Relaxed surfaces of Y3MgAl2 (P-3m1)

Miller indices refer to the conventional cell with roughly a = 5.2 Å, c = 12.7 Å. A slab's termination, or an adsorbate's site, needn't be the most stable one. Unless it was free, the lattice is the bulk crystal's, which may come from another functional.

A (11-20) slab with Mg9Y9 beyond the crystal's formula (10 Al, 14 Mg and 24 Y atoms), relaxed in r2SCAN:
48
Lattice="8.9539 0 0 0 12.6794 0 0 0 23.0543" pbc="T T F"
Mg 3.224 4.115 7.169
Mg 5.73 8.564 7.169
Mg 0 0 7.408
Mg 6.078 2.188 7.43
Mg 2.875 10.492 7.43
Y 0.199 3.269 7.627
Y 8.755 9.41 7.627
Y 6.057 5.454 7.67
Y 2.897 7.225 7.67
Y 3.026 1.023 7.829
Y 5.928 11.656 7.829
Al 0 6.34 7.877
Y 4.463 3.159 10.172
Mg 7.534 4.229 10.163
Mg 1.42 8.451 10.163
Y 4.491 9.521 10.172
Al 4.477 0 10.309
Y 7.463 1.042 10.253
Al 1.44 2.137 10.277
Y 1.574 5.217 10.297
Al 4.477 6.34 10.278
Y 7.38 7.463 10.297
Al 7.514 10.542 10.277
Y 1.491 11.638 10.253
Al 0 0 12.745
Y 2.986 1.042 12.801
Al 5.917 2.137 12.778
Y 6.051 5.217 12.757
Al 0 6.34 12.776
Y 2.903 7.463 12.757
Al 3.037 10.542 12.778
Y 5.968 11.638 12.801
Y 8.94 3.159 12.882
Mg 3.057 4.229 12.892
Mg 5.897 8.451 12.892
Y 0.014 9.521 12.882
Y 7.503 1.023 15.226
Al 4.477 6.34 15.178
Y 1.451 11.656 15.226
Y 4.676 3.269 15.428
Y 1.58 5.454 15.384
Y 7.374 7.225 15.384
Y 4.278 9.41 15.428
Mg 4.477 0 15.647
Mg 1.601 2.188 15.624
Mg 7.352 10.492 15.624
Mg 7.7 4.115 15.886
Mg 1.253 8.564 15.886

A (11-20) slab with Mg6Y6 beyond the crystal's formula (12 Al, 12 Mg and 24 Y atoms), relaxed in r2SCAN:
48
Lattice="8.9539 0 0 0 12.6794 0 0 0 23.0543" pbc="T T F"
Mg 3.168 4.128 7.433
Mg 8.81 0.076 7.492
Mg 6.006 2.138 7.511
Y 2.986 7.355 7.549
Mg 5.946 8.482 7.508
Y 8.927 9.534 7.527
Y 0.129 3.304 7.587
Y 6.091 5.408 7.583
Y 2.937 0.891 7.749
Y 5.818 11.573 7.735
Al 0.039 6.43 7.833
Al 2.898 10.43 7.806
Mg 7.488 4.235 10.118
Mg 1.486 8.488 10.084
Al 1.431 2.168 10.166
Y 4.449 3.13 10.245
Al 4.507 6.349 10.171
Al 7.511 10.521 10.157
Al 4.488 12.678 10.242
Y 7.443 1.024 10.297
Y 1.57 5.269 10.299
Y 7.454 7.442 10.329
Y 4.511 9.526 10.311
Y 1.475 11.67 10.33
Y 3.002 1.009 12.724
Y 8.92 3.153 12.744
Y 5.977 5.238 12.725
Al 8.943 0.001 12.813
Y 2.906 7.411 12.755
Y 0.028 9.549 12.809
Y 5.988 11.656 12.757
Al 5.919 2.159 12.898
Al 8.924 6.331 12.883
Mg 5.942 8.444 12.936
Al 3.046 10.512 12.888
Mg 2.99 4.191 12.97
Al 1.579 2.249 15.248
Al 4.438 6.25 15.221
Y 7.613 1.107 15.32
Y 1.54 11.788 15.305
Y 4.504 3.145 15.527
Mg 7.485 4.197 15.546
Y 1.49 5.324 15.505
Y 7.34 7.272 15.471
Y 4.348 9.376 15.467
Mg 7.425 10.542 15.544
Mg 1.309 8.551 15.621
Mg 4.621 12.603 15.562

A (11-20) slab with Mg12Y12 beyond the crystal's formula (8 Al, 16 Mg and 24 Y atoms), relaxed in r2SCAN:
48
Lattice="8.9539 0 0 0 12.6794 0 0 0 23.0543" pbc="T T F"
Mg 0 0 7.182
Mg 2.971 4.197 7.165
Mg 5.983 8.483 7.165
Mg 0 6.34 7.345
Mg 5.965 2.116 7.36
Mg 2.989 10.563 7.36
Y 0.02 3.126 7.751
Y 5.911 5.324 7.76
Y 3.043 7.356 7.76
Y 8.934 9.554 7.751
Y 2.95 1.049 7.852
Y 6.004 11.63 7.852
Y 4.439 3.145 10.142
Y 1.526 5.272 10.14
Y 7.427 7.407 10.14
Y 4.515 9.535 10.142
Y 7.466 0.995 10.236
Y 1.487 11.684 10.236
Al 4.477 0 10.278
Al 1.426 2.183 10.347
Mg 7.457 4.207 10.307
Mg 1.497 8.473 10.307
Al 7.528 10.496 10.347
Al 4.477 6.34 10.387
Al 5.903 2.183 12.708
Mg 2.98 4.207 12.748
Al 0 6.34 12.667
Mg 5.974 8.473 12.748
Al 3.051 10.496 12.708
Al 0 0 12.776
Y 2.99 0.995 12.818
Y 5.964 11.684 12.818
Y 8.916 3.145 12.912
Y 6.003 5.272 12.914
Y 2.95 7.407 12.914
Y 0.038 9.535 12.912
Y 7.427 1.049 15.202
Y 1.527 11.63 15.202
Y 4.497 3.126 15.303
Y 1.434 5.324 15.295
Y 7.52 7.356 15.295
Y 4.457 9.554 15.303
Mg 1.488 2.116 15.695
Mg 4.477 6.34 15.709
Mg 7.466 10.563 15.695
Mg 4.477 0 15.872
Mg 7.448 4.197 15.889
Mg 1.506 8.483 15.889

A (11-20) slab with Mg3Y3 beyond the crystal's formula (14 Al, 10 Mg and 24 Y atoms), relaxed in r2SCAN:
48
Lattice="8.9539 0 0 0 12.6794 0 0 0 23.0543" pbc="T T F"
Y 8.941 3.179 7.528
Mg 2.984 4.209 7.515
Mg 5.97 8.47 7.515
Y 0.013 9.5 7.528
Mg 0 0 7.557
Y 5.98 5.287 7.553
Y 2.974 7.392 7.553
Y 3.032 1.011 7.688
Y 5.922 11.668 7.688
Al 6.004 2.15 7.809
Al 0 6.34 7.801
Al 2.95 10.53 7.809
Al 1.413 2.181 10.116
Mg 7.455 4.199 10.1
Mg 1.499 8.48 10.1
Al 7.541 10.499 10.116
Al 4.477 0 10.199
Al 4.477 6.34 10.152
Y 7.455 1 10.348
Y 4.424 3.142 10.3
Y 1.516 5.273 10.31
Y 7.438 7.407 10.31
Y 4.53 9.537 10.3
Y 1.499 11.68 10.348
Y 2.978 1 12.706
Y 5.993 5.273 12.744
Y 2.961 7.407 12.744
Y 5.976 11.68 12.706
Y 8.901 3.142 12.754
Y 0.053 9.537 12.754
Al 0 0 12.855
Al 5.89 2.181 12.939
Al 0 6.34 12.903
Al 3.064 10.499 12.939
Mg 2.978 4.199 12.955
Mg 5.976 8.48 12.955
Al 1.527 2.15 15.245
Al 7.427 10.53 15.245
Al 4.477 6.34 15.254
Y 7.509 1.011 15.366
Y 1.445 11.668 15.366
Mg 4.477 0 15.498
Y 4.464 3.179 15.526
Mg 7.461 4.209 15.539
Y 1.503 5.287 15.502
Y 7.451 7.392 15.502
Mg 1.493 8.47 15.539
Y 4.49 9.5 15.526

A (11-20) slab (16 Al, 8 Mg and 24 Y atoms), relaxed in r2SCAN:
48
Lattice="8.9539 0 0 0 12.6794 0 0 0 23.0543" pbc="T T F"
Y 8.813 3.018 7.482
Mg 2.85 4.222 7.533
Mg 6.104 8.457 7.533
Y 0.141 9.661 7.482
Y 2.897 0.986 7.587
Y 5.926 5.231 7.57
Y 3.028 7.449 7.57
Y 6.057 11.693 7.587
Al 0 6.34 7.788
Al 0 0 7.864
Al 5.879 2.079 7.861
Al 3.075 10.601 7.861
Al 4.477 0 10.031
Al 1.37 2.199 10.079
Mg 7.445 4.195 10.086
Al 4.477 6.34 10.145
Mg 1.509 8.484 10.086
Al 7.583 10.481 10.079
Y 4.385 3.149 10.298
Y 1.494 5.277 10.323
Y 7.46 7.403 10.323
Y 4.569 9.53 10.298
Y 7.438 1.008 10.435
Y 1.516 11.672 10.435
Y 2.961 1.008 12.62
Y 5.993 11.672 12.62
Y 5.971 5.277 12.731
Y 2.983 7.403 12.731
Y 8.862 3.149 12.756
Y 0.092 9.53 12.756
Al 0 6.34 12.909
Al 0 0 13.024
Al 5.847 2.199 12.976
Mg 2.968 4.195 12.968
Mg 5.986 8.484 12.968
Al 3.106 10.481 12.976
Al 4.477 0 15.19
Al 1.402 2.079 15.193
Al 7.552 10.601 15.193
Al 4.477 6.34 15.266
Y 7.374 0.986 15.468
Mg 7.327 4.222 15.521
Y 1.449 5.231 15.484
Y 7.505 7.449 15.484
Mg 1.627 8.457 15.521
Y 1.58 11.693 15.468
Y 4.336 3.018 15.572
Y 4.618 9.661 15.572

A (11-20) slab with MgY5 beyond the crystal's formula (14 Al, 8 Mg and 26 Y atoms), relaxed in r2SCAN:
48
Lattice="8.9539 0 0 0 12.6794 0 0 0 23.0543" pbc="T T F"
Y 0 0 7.059
Mg 3.027 4.339 7.374
Mg 5.927 8.34 7.374
Y 6.042 5.209 7.608
Y 2.912 7.471 7.608
Al 6.221 2.026 7.673
Y 0.111 3.235 7.66
Y 8.843 9.445 7.66
Al 2.733 10.653 7.673
Y 3.116 1.12 7.772
Al 0 6.34 7.793
Y 5.838 11.56 7.772
Al 1.445 2.172 10.236
Y 4.463 3.132 10.19
Mg 7.504 4.188 10.216
Al 4.477 6.34 10.187
Mg 1.45 8.492 10.216
Y 4.491 9.548 10.19
Al 7.509 10.507 10.236
Al 4.477 0 10.279
Y 7.478 0.989 10.28
Y 1.532 5.266 10.284
Y 7.422 7.413 10.284
Y 1.476 11.69 10.28
Al 0 0 12.775
Y 3.001 0.989 12.774
Al 5.922 2.172 12.819
Mg 3.027 4.188 12.838
Y 6.009 5.266 12.771
Y 2.945 7.413 12.771
Mg 5.927 8.492 12.838
Al 3.032 10.507 12.819
Y 5.952 11.69 12.774
Y 8.94 3.132 12.864
Al 0 6.34 12.867
Y 0.014 9.548 12.864
Y 7.593 1.12 15.282
Al 4.477 6.34 15.262
Y 1.361 11.56 15.282
Al 1.744 2.026 15.382
Y 4.588 3.235 15.395
Y 1.565 5.209 15.446
Y 7.389 7.471 15.446
Y 4.366 9.445 15.395
Al 7.21 10.653 15.382
Mg 7.504 4.339 15.68
Mg 1.45 8.34 15.68
Y 4.477 0 15.996

A (11-20) slab with Al4Y8 beyond the crystal's formula (16 Al, 6 Mg and 26 Y atoms), relaxed in r2SCAN:
48
Lattice="8.9539 0 0 0 12.6794 0 0 0 23.0543" pbc="T T F"
Y 6.122 8.517 7.084
Y 8.809 3.15 7.431
Mg 2.931 4.045 7.502
Y 3.005 0.858 7.593
Y 2.965 7.316 7.632
Y 0.278 9.867 7.583
Y 5.857 5.258 7.659
Al 8.785 6.499 7.731
Al 3.369 10.429 7.687
Y 6.202 11.821 7.655
Al 5.882 2.191 7.83
Al 0.113 0.216 7.969
Al 1.348 2.146 9.992
Al 4.522 0.01 10.122
Mg 7.426 4.198 10.1
Al 7.578 10.485 10.116
Y 1.478 5.245 10.229
Al 4.442 6.335 10.246
Mg 1.484 8.409 10.158
Y 4.372 3.134 10.297
Y 7.399 7.424 10.293
Y 4.561 9.515 10.276
Y 7.432 1.035 10.428
Y 1.591 11.623 10.394
Y 5.999 11.644 12.626
Y 2.886 1.056 12.66
Y 8.87 3.164 12.778
Y 6.032 5.255 12.762
Al 0.035 6.344 12.808
Y 2.999 7.435 12.825
Y 0.105 9.545 12.758
Al 5.853 2.194 12.938
Mg 2.992 4.271 12.897
Al 8.909 12.67 12.932
Mg 6.005 8.481 12.954
Al 3.129 10.533 13.062
Al 4.364 12.463 15.086
Al 7.549 10.489 15.225
Al 4.646 6.18 15.323
Y 7.229 0.858 15.4
Al 1.108 2.251 15.368
Y 1.512 5.363 15.423
Y 7.573 7.421 15.395
Y 4.199 2.812 15.472
Y 1.472 11.822 15.462
Mg 1.546 8.635 15.553
Y 4.622 9.529 15.624
Y 7.309 4.163 15.97

A (11-20) slab with Al12Y24 beyond the crystal's formula (32 Al, 10 Mg and 54 Y atoms), relaxed in r2SCAN:
96
Lattice="12.6794 0 0 0 17.9079 0 0 0 23.0543" pbc="T T F"
Y 8.328 12.015 7.006
Y 8.627 3.053 7.065
Y 4.071 6.233 7.157
Y 3.011 0.296 7.5
Y 9.493 8.771 7.537
Y 11.61 11.819 7.541
Al 10.074 14.609 7.526
Y 0.53 15.032 7.486
Mg 3.703 15 7.529
Y 7.011 15.014 7.527
Y 9.744 17.7 7.483
Y 2.713 9.264 7.557
Al 6.399 0.214 7.729
Y 5.342 3.151 7.728
Al 10.35 5.75 7.74
Al 6.054 9.019 7.733
Y 5.025 12.051 7.652
Y 11.897 2.918 7.76
Al 2.297 3.39 7.75
Y 7.296 5.972 7.79
Y 0.785 6.153 7.769
Al 1.889 12.258 7.904
Al 12.419 9.018 7.995
Al 0.047 0.004 8.08
Al 2.012 16.522 9.946
Al 10.501 10.301 10.017
Al 0.078 13.345 9.99
Mg 8.321 16.362 10.01
Al 10.592 1.297 10.068
Al 2.276 7.609 10.126
Mg 4.333 1.545 10.153
Y 7.521 1.543 10.227
Mg 8.501 7.402 10.22
Mg 4.215 10.376 10.17
Y 7.408 10.46 10.224
Y 9.526 13.301 10.16
Al 6.333 13.429 10.167
Y 5.144 16.437 10.16
Y 9.615 4.365 10.307
Al 0.099 4.513 10.326
Y 3.245 4.631 10.327
Y 3.16 13.47 10.345
Y 11.509 16.226 10.318
Y 1.136 1.63 10.39
Al 6.423 4.461 10.387
Y 5.325 7.419 10.357
Y 11.677 7.398 10.462
Y 1.023 10.436 10.476
Y 11.656 11.948 12.578
Y 1.003 14.987 12.593
Al 6.257 0.016 12.668
Y 3.064 0.112 12.748
Y 11.543 2.847 12.664
Y 1.171 6.159 12.736
Y 9.519 8.915 12.71
Y 7.354 14.966 12.697
Y 9.435 17.754 12.728
Al 12.581 17.872 12.728
Y 5.159 2.934 12.827
Y 5.272 11.925 12.831
Mg 4.178 14.983 12.835
Mg 8.347 2.932 12.901
Y 7.536 5.947 12.895
Al 6.347 8.956 12.887
Y 3.153 9.083 12.894
Mg 8.464 12.009 12.884
Al 10.403 14.776 12.928
Al 2.088 3.18 12.986
Mg 4.359 6.023 13.044
Al 2.178 12.084 13.038
Al 10.668 5.863 13.108
Al 12.602 9.04 13.064
Al 12.633 4.473 14.974
Al 0.26 13.367 15.06
Al 10.79 10.126 15.15
Al 10.383 1.087 15.304
Y 7.338 1.326 15.327
Y 0.782 1.559 15.294
Al 6.28 4.263 15.325
Al 6.625 13.366 15.322
Y 11.895 16.232 15.285
Y 5.383 16.413 15.264
Al 2.329 16.635 15.314
Y 7.655 10.334 15.402
Y 5.669 7.371 15.527
Mg 8.976 7.385 15.525
Al 2.606 7.776 15.528
Y 1.07 10.566 15.513
Y 9.966 13.121 15.498
Y 3.187 13.614 15.518
Y 9.668 4.181 15.554
Y 2.935 4.685 15.572
Y 12.15 7.353 15.568
Y 8.609 16.152 15.897
Y 4.052 1.424 15.989
Y 4.351 10.369 16.049

A (11-20) slab with Al8Y16 beyond the crystal's formula (16 Al, 4 Mg and 28 Y atoms), relaxed in r2SCAN:
48
Lattice="8.9539 0 0 0 12.6794 0 0 0 23.0543" pbc="T T F"
Y 2.979 4.023 7.026
Y 5.975 8.657 7.026
Y 8.686 2.963 7.537
Y 0.268 9.716 7.537
Y 2.857 0.77 7.675
Al 5.608 2.309 7.663
Y 5.92 5.36 7.719
Al 0 6.34 7.71
Y 3.034 7.319 7.719
Al 3.346 10.37 7.663
Y 6.097 11.909 7.675
Al 0 0 8.061
Al 1.34 2.13 10.049
Al 7.613 10.549 10.049
Al 4.477 0 10.225
Y 4.366 3.151 10.247
Mg 7.453 4.296 10.19
Y 1.525 5.205 10.207
Y 7.429 7.474 10.207
Mg 1.501 8.384 10.19
Y 4.588 9.529 10.247
Al 4.477 6.34 10.348
Y 7.353 1.109 10.398
Y 1.601 11.57 10.398
Y 2.876 1.109 12.656
Al 0 6.34 12.707
Y 6.078 11.57 12.656
Al 0 0 12.829
Y 8.842 3.151 12.808
Y 6.002 5.205 12.848
Y 2.952 7.474 12.848
Y 0.111 9.529 12.808
Mg 2.976 4.296 12.864
Mg 5.978 8.384 12.864
Al 5.817 2.13 13.005
Al 3.136 10.549 13.005
Al 4.477 0 14.993
Y 1.443 5.36 15.336
Al 4.477 6.34 15.344
Y 7.511 7.319 15.336
Y 7.334 0.77 15.379
Al 1.131 2.309 15.392
Al 7.823 10.37 15.392
Y 1.62 11.909 15.379
Y 4.209 2.963 15.517
Y 4.745 9.716 15.517
Y 7.456 4.023 16.029
Y 1.498 8.657 16.029

A (11-20) slab with Al6Y12 beyond the crystal's formula (18 Al, 6 Mg and 30 Y atoms), relaxed in r2SCAN:
54
Lattice="8.9539 0 0 0 12.6794 0 0 0 25.6391" pbc="T T F"
Al 0 0 7.644
Y 8.701 2.95 7.641
Y 0.253 9.729 7.641
Y 2.854 1.206 7.7
Y 5.48 4.908 7.749
Y 3.474 7.771 7.749
Y 6.1 11.473 7.7
Al 5.845 1.905 7.978
Al 3.109 10.774 7.978
Al 4.477 0 10.03
Y 1.505 5.344 9.956
Y 7.449 7.335 9.956
Al 1.295 2.278 10.218
Mg 7.375 4.109 10.2
Mg 1.579 8.57 10.2
Al 7.659 10.401 10.218
Al 4.477 6.34 10.251
Y 7.421 0.877 10.36
Y 4.273 3.113 10.362
Y 4.681 9.566 10.362
Y 1.533 11.802 10.36
Al 0 0 12.82
Y 3.019 0.996 12.82
Al 5.949 2.189 12.82
Y 8.908 3.112 12.82
Mg 2.769 4.345 12.82
Y 5.936 5.252 12.82
Al 0 6.34 12.82
Y 3.018 7.427 12.82
Mg 6.185 8.334 12.82
Y 0.045 9.567 12.82
Al 3.005 10.49 12.82
Y 5.935 11.684 12.82
Y 7.421 0.877 15.279
Y 4.273 3.113 15.277
Y 4.681 9.566 15.277
Y 1.533 11.802 15.279
Al 1.295 2.278 15.421
Mg 7.375 4.109 15.439
Al 4.477 6.34 15.388
Mg 1.579 8.57 15.439
Al 7.659 10.401 15.421
Al 4.477 0 15.609
Y 1.505 5.344 15.683
Y 7.449 7.335 15.683
Al 5.845 1.905 17.661
Al 3.109 10.774 17.661
Y 2.854 1.206 17.939
Y 5.48 4.908 17.89
Y 3.474 7.771 17.89
Y 6.1 11.473 17.939
Al 0 0 17.995
Y 8.701 2.95 17.998
Y 0.253 9.729 17.998

A (11-20) slab with Al4Mg8 beyond the crystal's formula (16 Al, 14 Mg and 18 Y atoms), relaxed in r2SCAN:
48
Lattice="8.9539 0 0 0 12.6794 0 0 0 23.0543" pbc="T T F"
Mg 6.203 8.257 7.307
Mg 2.891 4.139 7.477
Al 0.29 12.431 7.624
Mg 2.883 1.022 7.731
Y 8.754 2.823 7.681
Mg 5.842 5.227 7.747
Mg 0.046 9.568 7.658
Y 6.174 11.689 7.749
Al 5.785 2.023 7.804
Al 0.056 6.156 7.764
Y 3.024 7.427 7.778
Al 2.888 10.679 7.858
Al 4.442 0.07 10.056
Y 7.455 7.38 10.143
Al 1.442 2.18 10.203
Y 4.401 3.189 10.194
Mg 7.401 4.231 10.206
Mg 1.447 8.566 10.171
Y 4.591 9.564 10.182
Y 1.519 5.265 10.313
Al 4.553 6.324 10.28
Al 7.638 10.43 10.251
Y 7.498 0.946 10.366
Y 1.504 11.705 10.395
Y 2.973 0.975 12.659
Y 2.958 7.415 12.741
Y 5.933 11.733 12.688
Al 5.793 2.249 12.803
Al 8.878 6.356 12.774
Mg 6.03 8.448 12.848
Y 8.84 3.115 12.872
Mg 3.03 4.114 12.884
Y 5.975 5.3 12.911
Y 0.076 9.49 12.86
Al 3.035 10.499 12.851
Al 0.035 12.609 12.998
Al 1.589 2 15.196
Y 7.257 0.991 15.305
Y 1.453 5.252 15.276
Al 4.421 6.523 15.29
Mg 7.589 7.453 15.308
Al 7.646 10.656 15.25
Mg 1.594 11.657 15.324
Al 4.187 0.248 15.431
Mg 4.431 3.111 15.397
Y 4.677 9.856 15.374
Mg 1.586 8.541 15.577
Mg 7.228 4.423 15.748
